Relaxed surfaces of SnLi2Pt (F-43m)

Miller indices refer to the conventional cell with roughly a = 6.2 Å. A slab's termination, or an adsorbate's site, needn't be the most stable one. Unless it was free, the lattice is the bulk crystal's, which may come from another functional.

A (110) slab (8 Li, 4 Pt and 4 Sn atoms), relaxed in RPBE:
16
Lattice="4.5368 0 0 0 6.416 0 0 0 21.0852" pbc="T T F"
Sn 0 0.106 6.911
Li 0 3.078 7.094
Li 2.268 4.995 7.326
Pt 2.268 1.441 7.46
Pt 0 4.884 9.201
Li 0 1.524 9.288
Sn 2.268 3.213 9.483
Li 2.268 0.009 9.621
Li 0 3.217 11.464
Sn 0 0.005 11.602
Li 2.268 4.732 11.798
Pt 2.268 1.676 11.885
Pt 0 4.649 13.625
Li 0 1.787 13.759
Li 2.268 6.286 13.992
Sn 2.268 3.314 14.174

A (110) slab with H added as an adsorbate (1 H, 16 Li, 8 Pt and 8 Sn atoms), relaxed in RPBE with the first 16 atoms held:
33
Lattice="4.5368 6.416 0 -4.5368 6.416 0 0 0 21.0852" pbc="T T F"
Sn 0 0.106 5.661
Sn 0 6.522 5.661
Li 0 3.078 5.844
Li 0 9.494 5.844
Li -2.268 4.995 6.076
Li 2.268 4.995 6.076
Pt -2.268 7.857 6.21
Pt 2.268 7.857 6.21
Li 0 1.524 8.038
Pt 0 4.884 7.951
Li 0 7.94 8.038
Pt 0 11.3 7.951
Sn -2.268 3.213 8.233
Sn 2.268 3.213 8.233
Li -2.268 6.425 8.371
Li 2.268 6.425 8.371
Sn 0 0.004 10.34
Li 0 3.175 10.262
Li 0 9.675 10.275
Sn 0 6.403 10.369
Li -2.263 4.776 10.552
Li 2.263 4.776 10.552
Pt -2.258 8.044 10.591
Pt 2.258 8.044 10.591
Pt 0 4.618 12.382
Li 0 8.215 12.493
Pt 0 11.243 12.553
Li 0 1.629 12.674
Sn -2.294 3.295 12.855
Sn 2.294 3.295 12.855
Li -2.294 6.301 12.881
Li 2.294 6.301 12.881
H 0 12.609 13.563

A (110) slab with H added as an adsorbate (1 H, 16 Li, 8 Pt and 8 Sn atoms), relaxed in RPBE with the first 16 atoms held:
33
Lattice="4.5368 6.416 0 -4.5368 6.416 0 0 0 21.0852" pbc="T T F"
Sn 0 0.106 5.661
Sn 0 6.522 5.661
Li 0 3.078 5.844
Li 0 9.494 5.844
Li -2.268 4.995 6.076
Li 2.268 4.995 6.076
Pt -2.268 7.857 6.21
Pt 2.268 7.857 6.21
Li 0 1.524 8.038
Pt 0 4.884 7.951
Li 0 7.94 8.038
Pt 0 11.3 7.951
Sn -2.268 3.213 8.233
Sn 2.268 3.213 8.233
Li -2.268 6.425 8.371
Li 2.268 6.425 8.371
Li -0.03 3.226 10.189
Li 0.03 9.643 10.187
Sn 0.07 6.375 10.362
Sn 4.467 6.377 10.363
Li -2.269 4.74 10.536
Pt -2.269 8.049 10.607
Pt 2.268 8.109 10.574
Li 2.268 4.481 10.786
H -2.267 8.078 12.326
Pt 0.025 4.633 12.422
Pt -0.022 11.048 12.421
Li 0.22 1.915 12.471
Li -0.217 8.331 12.467
Li 2.269 6.476 12.65
Li -2.267 6.162 12.75
Sn -2.267 3.236 12.887
Sn 2.27 3.727 13.594

A (110) slab with OH added as an adsorbate (1 H, 16 Li, 1 O, 8 Pt and 8 Sn atoms), relaxed in RPBE with the first 16 atoms held:
34
Lattice="4.5368 6.416 0 -4.5368 6.416 0 0 0 21.0852" pbc="T T F"
Sn 0 0.106 5.661
Sn 0 6.522 5.661
Li 0 3.078 5.844
Li 0 9.494 5.844
Li -2.268 4.995 6.076
Li 2.268 4.995 6.076
Pt -2.268 7.857 6.21
Pt 2.268 7.857 6.21
Li 0 1.524 8.038
Pt 0 4.884 7.951
Li 0 7.94 8.038
Pt 0 11.3 7.951
Sn -2.268 3.213 8.233
Sn 2.268 3.213 8.233
Li -2.268 6.425 8.371
Li 2.268 6.425 8.371
Li 0.003 3.183 10.163
Sn 0.003 12.8 10.322
Sn 0.003 6.48 10.386
Li 0.004 9.557 10.408
Li -2.25 4.877 10.619
Li 2.259 4.876 10.621
Pt -2.307 8.035 10.556
Pt 2.315 8.036 10.554
Pt 0.008 4.487 12.256
Pt 0.009 11.15 12.459
Li 0.009 1.56 12.586
Sn -2.206 9.664 12.796
Sn 2.225 9.664 12.794
Li -1.409 6.593 13.19
Li 1.421 6.6 13.182
O 0.001 7.122 14.429
Li 0.012 8.945 14.47
H 0.017 6.517 15.184

A (110) slab with OH added as an adsorbate (1 H, 16 Li, 1 O, 8 Pt and 8 Sn atoms), relaxed in RPBE with the first 16 atoms held:
34
Lattice="4.5368 6.416 0 -4.5368 6.416 0 0 0 21.0852" pbc="T T F"
Sn 0 0.106 5.661
Sn 0 6.522 5.661
Li 0 3.078 5.844
Li 0 9.494 5.844
Li -2.268 4.995 6.076
Li 2.268 4.995 6.076
Pt -2.268 7.857 6.21
Pt 2.268 7.857 6.21
Li 0 1.524 8.038
Pt 0 4.884 7.951
Li 0 7.94 8.038
Pt 0 11.3 7.951
Sn -2.268 3.213 8.233
Sn 2.268 3.213 8.233
Li -2.268 6.425 8.371
Li 2.268 6.425 8.371
Li 0.011 9.648 10.214
Li -0.009 3.148 10.33
Sn -0.015 6.41 10.345
Sn 0.006 0.05 10.418
Li 2.279 4.797 10.47
Pt -2.234 8.079 10.55
Pt 2.239 8.073 10.626
Li -2.293 4.777 10.658
Pt -0.059 4.675 12.4
Pt 0.013 11.028 12.39
Li -0.033 8.141 12.517
Li 2.217 6.285 12.726
Sn 2.217 3.321 12.772
Li 0.081 1.499 13.018
Sn -2.254 3.201 12.956
Li -2.319 6.237 13.173
O -2.873 7.803 14.086
H -2.891 7.979 15.04

A (110) slab (16 Li, 8 Pt and 8 Sn atoms), relaxed in RPBE with the first 16 atoms held:
32
Lattice="4.5368 6.416 0 -4.5368 6.416 0 0 0 21.0852" pbc="T T F"
Sn 0 0.106 5.661
Sn 0 6.522 5.661
Li 0 3.078 5.844
Li 0 9.494 5.844
Li -2.268 4.995 6.076
Li 2.268 4.995 6.076
Pt -2.268 7.857 6.21
Pt 2.268 7.857 6.21
Li 0 1.524 8.038
Pt 0 4.884 7.951
Li 0 7.94 8.038
Pt 0 11.3 7.951
Sn -2.268 3.213 8.233
Sn 2.268 3.213 8.233
Li -2.268 6.425 8.371
Li 2.268 6.425 8.371
Li 0 3.222 10.221
Li 0.001 9.64 10.217
Sn 0 0.008 10.357
Sn 0 6.421 10.362
Li -2.264 4.726 10.555
Li 2.265 4.717 10.556
Pt -2.266 8.094 10.631
Pt 2.266 8.09 10.627
Pt 0.003 4.649 12.384
Pt 0.003 11.07 12.38
Li 0.006 1.778 12.525
Li 0 8.212 12.508
Li -2.255 6.287 12.735
Li 2.261 6.29 12.734
Sn -2.267 3.308 12.932
Sn 2.272 3.311 12.942
